Relaxed structures from a DFT study of AlCp adsorbed on Al/Co-terminated CoAl(110)

They can include metastable forms and reference structures, such as a clean host or a free molecule. Learned potentials proposed many of the starting structures, and made any amorphous part.

A slab (Al33C5Co32H5), relaxed in rev-vdW-DF2 with the first 32 atoms held:
75
Lattice="9.8332 0 0 -3.2777 9.2708 0 0 0 22.5" pbc="T T F"
Al 0 0 6
Co 2.458 0 6
Al 4.917 0 6
Co 7.375 0 6
Co -0.819 2.318 6
Al 1.639 2.318 6
Co 4.097 2.318 6
Al 6.555 2.318 6
Al -1.639 4.635 6
Co 0.819 4.635 6
Al 3.278 4.635 6
Co 5.736 4.635 6
Co -2.458 6.953 6
Al 0 6.953 6
Co 2.458 6.953 6
Al 4.917 6.953 6
Co 0.819 1.159 8.007
Al 3.278 1.159 8.007
Co 5.736 1.159 8.007
Al 8.194 1.159 8.007
Al 0 3.477 8.007
Co 2.458 3.477 8.007
Al 4.917 3.477 8.007
Co 7.375 3.477 8.007
Co -0.819 5.794 8.007
Al 1.639 5.794 8.007
Co 4.097 5.794 8.007
Al 6.555 5.794 8.007
Al -1.639 8.112 8.007
Co 0.819 8.112 8.007
Al 3.278 8.112 8.007
Co 5.736 8.112 8.007
Al -0.001 -0.001 10.034
Co 2.455 0.002 9.997
Co 7.381 0 9.999
Co -0.817 2.315 9.997
Al 1.639 2.318 10.018
Co 4.095 2.32 9.997
Al 6.555 2.318 10.008
Co 0.822 4.634 9.997
Al 3.278 4.636 10.033
Co 5.73 4.636 9.999
Al 8.184 4.643 10.019
Co 2.461 6.947 9.999
Co -2.461 6.959 9.999
Al 0 6.953 10.008
Al 4.917 6.953 10.021
Al 1.649 9.264 10.019
Co 5.768 1.17 11.936
Co 7.343 3.465 11.936
Co -0.819 5.828 11.936
Co 0.819 8.078 11.936
Co 0.844 1.194 11.985
Co 2.434 3.442 11.984
Co 4.104 5.803 11.954
Co 5.729 8.102 11.955
Al 3.337 1.117 12.064
Al -0.06 3.519 12.062
Al 6.563 5.788 12.143
Al 3.27 8.117 12.143
Al 8.22 1.161 12.154
Al 4.891 3.474 12.154
Al 1.646 5.77 12.154
Al -1.645 8.137 12.153
Al 1.634 2.317 13.939
H 1.298 0.062 15.817
H 3.696 1.31 15.803
C 2.723 1.795 15.84
H -0.629 1.954 15.809
C 0.443 2.135 15.846
C 2.487 3.2 15.83
C 1.078 3.41 15.832
H 3.246 3.976 15.771
H 0.575 4.373 15.785
C 1.459 1.137 15.851

A slab (Al33C5Co32H5), relaxed in rev-vdW-DF2 with the first 32 atoms held:
75
Lattice="9.8332 0 0 -3.2777 9.2708 0 0 0 22.5" pbc="T T F"
Al 0 0 6
Co 2.458 0 6
Al 4.917 0 6
Co 7.375 0 6
Co -0.819 2.318 6
Al 1.639 2.318 6
Co 4.097 2.318 6
Al 6.555 2.318 6
Al -1.639 4.635 6
Co 0.819 4.635 6
Al 3.278 4.635 6
Co 5.736 4.635 6
Co -2.458 6.953 6
Al 0 6.953 6
Co 2.458 6.953 6
Al 4.917 6.953 6
Co 0.819 1.159 8.007
Al 3.278 1.159 8.007
Co 5.736 1.159 8.007
Al 8.194 1.159 8.007
Al 0 3.477 8.007
Co 2.458 3.477 8.007
Al 4.917 3.477 8.007
Co 7.375 3.477 8.007
Co -0.819 5.794 8.007
Al 1.639 5.794 8.007
Co 4.097 5.794 8.007
Al 6.555 5.794 8.007
Al -1.639 8.112 8.007
Co 0.819 8.112 8.007
Al 3.278 8.112 8.007
Co 5.736 8.112 8.007
Co 2.454 0.004 10.001
Co 7.374 0.001 9.986
Al 1.648 2.312 10.013
Co 4.092 2.321 10.001
Al 6.551 2.32 10.047
Co 9.002 2.311 9.987
Co 0.822 4.649 9.987
Al 3.283 4.639 10.014
Co 5.74 4.623 10.012
Al 8.178 4.647 10.033
Co -2.445 6.954 10.012
Al -0.003 6.957 10.046
Co 2.457 6.954 9.986
Al 4.91 6.958 10.021
Al 1.644 9.268 10.008
Al 6.554 9.265 10.014
Co 5.724 1.129 11.945
Al -0.042 3.507 11.913
Co 4.072 5.792 11.947
Co 0.844 8.134 11.944
Co 5.73 8.136 11.947
Co 0.804 1.186 11.983
Co 2.429 3.483 11.981
Al 3.3 1.144 12.109
Al 8.187 1.155 12.09
Al 4.877 3.461 12.134
Co 7.346 3.519 12.06
Co -0.869 5.809 12.059
Al 1.64 5.803 12.089
Al 6.486 5.844 12.069
Al 3.284 8.108 12.15
Al -1.638 8.156 12.133
Al 1.454 2.452 13.825
H -1.101 5.94 13.85
H 7.155 3.694 13.854
C 8.265 3.702 14.109
C -0.732 4.894 14.107
C 8.852 2.764 14.973
C 0.352 4.664 14.969
H 8.461 1.774 15.201
H 1.151 5.368 15.191
C 0.249 3.32 15.48
H 0.757 2.965 16.381

A slab (Al33C5Co32H5), relaxed in rev-vdW-DF2 with the first 32 atoms held:
75
Lattice="9.8332 0 0 -3.2777 9.2708 0 0 0 22.5" pbc="T T F"
Al 0 0 6
Co 2.458 0 6
Al 4.917 0 6
Co 7.375 0 6
Co -0.819 2.318 6
Al 1.639 2.318 6
Co 4.097 2.318 6
Al 6.555 2.318 6
Al -1.639 4.635 6
Co 0.819 4.635 6
Al 3.278 4.635 6
Co 5.736 4.635 6
Co -2.458 6.953 6
Al 0 6.953 6
Co 2.458 6.953 6
Al 4.917 6.953 6
Co 0.819 1.159 8.007
Al 3.278 1.159 8.007
Co 5.736 1.159 8.007
Al 8.194 1.159 8.007
Al 0 3.477 8.007
Co 2.458 3.477 8.007
Al 4.917 3.477 8.007
Co 7.375 3.477 8.007
Co -0.819 5.794 8.007
Al 1.639 5.794 8.007
Co 4.097 5.794 8.007
Al 6.555 5.794 8.007
Al -1.639 8.112 8.007
Co 0.819 8.112 8.007
Al 3.278 8.112 8.007
Co 5.736 8.112 8.007
Al 4.917 0.001 10.033
Co 7.369 0 9.999
Al 9.823 0.007 10.019
Co -0.822 2.324 9.999
Al 1.639 2.318 10.008
Co 4.1 2.312 9.999
Al 6.555 2.318 10.021
Al -1.639 4.635 10.034
Co 0.817 4.637 9.997
Al 3.288 4.628 10.019
Co 5.742 4.635 9.999
Co -2.456 6.951 9.997
Al 0 6.953 10.018
Co 2.456 6.955 9.997
Al 4.916 6.953 10.008
Co -0.817 9.27 9.997
Co 0.82 1.193 11.936
Co 2.458 3.443 11.936
Co 4.129 5.806 11.936
Co 5.704 8.1 11.936
Co 5.743 1.168 11.955
Co 7.368 3.467 11.955
Co -0.795 5.829 11.985
Co 0.795 8.077 11.985
Al 8.202 1.153 12.143
Al 4.909 3.482 12.143
Al 1.698 5.752 12.063
Al -1.698 8.154 12.063
Al 3.284 1.134 12.153
Al -0.006 3.501 12.154
Al 6.581 5.796 12.154
Al 3.252 8.11 12.153
Al 0.002 6.958 13.939
H -1.098 4.929 15.776
H 1.582 5.289 15.799
C -0.582 5.884 15.832
C 0.83 6.074 15.838
C -1.199 7.168 15.836
H -2.268 7.364 15.792
C 1.085 7.476 15.848
H 2.064 7.948 15.811
C -0.168 8.152 15.846
H -0.313 9.229 15.81

A slab (Al33C5Co32H5), relaxed in rev-vdW-DF2 with the first 32 atoms held:
75
Lattice="9.8332 0 0 -3.2777 9.2708 0 0 0 22.5" pbc="T T F"
Al 0 0 6
Co 2.458 0 6
Al 4.917 0 6
Co 7.375 0 6
Co -0.819 2.318 6
Al 1.639 2.318 6
Co 4.097 2.318 6
Al 6.555 2.318 6
Al -1.639 4.635 6
Co 0.819 4.635 6
Al 3.278 4.635 6
Co 5.736 4.635 6
Co -2.458 6.953 6
Al 0 6.953 6
Co 2.458 6.953 6
Al 4.917 6.953 6
Co 0.819 1.159 8.007
Al 3.278 1.159 8.007
Co 5.736 1.159 8.007
Al 8.194 1.159 8.007
Al 0 3.477 8.007
Co 2.458 3.477 8.007
Al 4.917 3.477 8.007
Co 7.375 3.477 8.007
Co -0.819 5.794 8.007
Al 1.639 5.794 8.007
Co 4.097 5.794 8.007
Al 6.555 5.794 8.007
Al -1.639 8.112 8.007
Co 0.819 8.112 8.007
Al 3.278 8.112 8.007
Co 5.736 8.112 8.007
Co 2.441 0.015 9.999
Co -0.798 2.31 10.003
Co 4.088 2.322 10.001
Al 6.574 2.308 10.004
Co 0.84 4.634 10.012
Al 3.276 4.628 10.035
Al 8.187 4.642 9.997
Co 5.718 4.651 9.995
Co 2.468 6.933 10.006
Al 4.907 6.947 10.05
Al -0.016 6.965 10.009
Co 7.359 6.959 9.999
Al 1.646 9.262 9.995
Co 4.107 9.261 9.995
Al 6.55 9.265 10.014
Al 1.651 2.335 10.056
Co 5.751 1.125 11.922
Co 7.381 3.499 11.918
Co -0.864 5.804 11.926
Co 0.837 8.124 11.915
Co 0.817 1.16 12.001
Al 5.012 3.41 12.003
Al -0.049 3.523 12.047
Co 5.745 8.132 11.958
Al 3.317 1.12 12.063
Al 8.187 1.188 12.144
Co 4.029 5.721 12.085
Al 1.541 5.838 12.08
Al 6.535 5.793 12.124
Al -1.615 8.119 12.141
Al 3.278 8.11 12.104
Co 2.526 3.535 12.2
C 3.056 4.957 13.795
H 4.082 5.582 13.75
Al 1.376 2.135 13.921
C 3.227 3.566 14.239
H 4.227 3.124 14.336
C 2.035 5.526 14.71
H 1.701 6.564 14.685
C 2.249 3.292 15.347
C 1.58 4.57 15.573
H 2.577 2.694 16.206
H 0.796 4.723 16.315
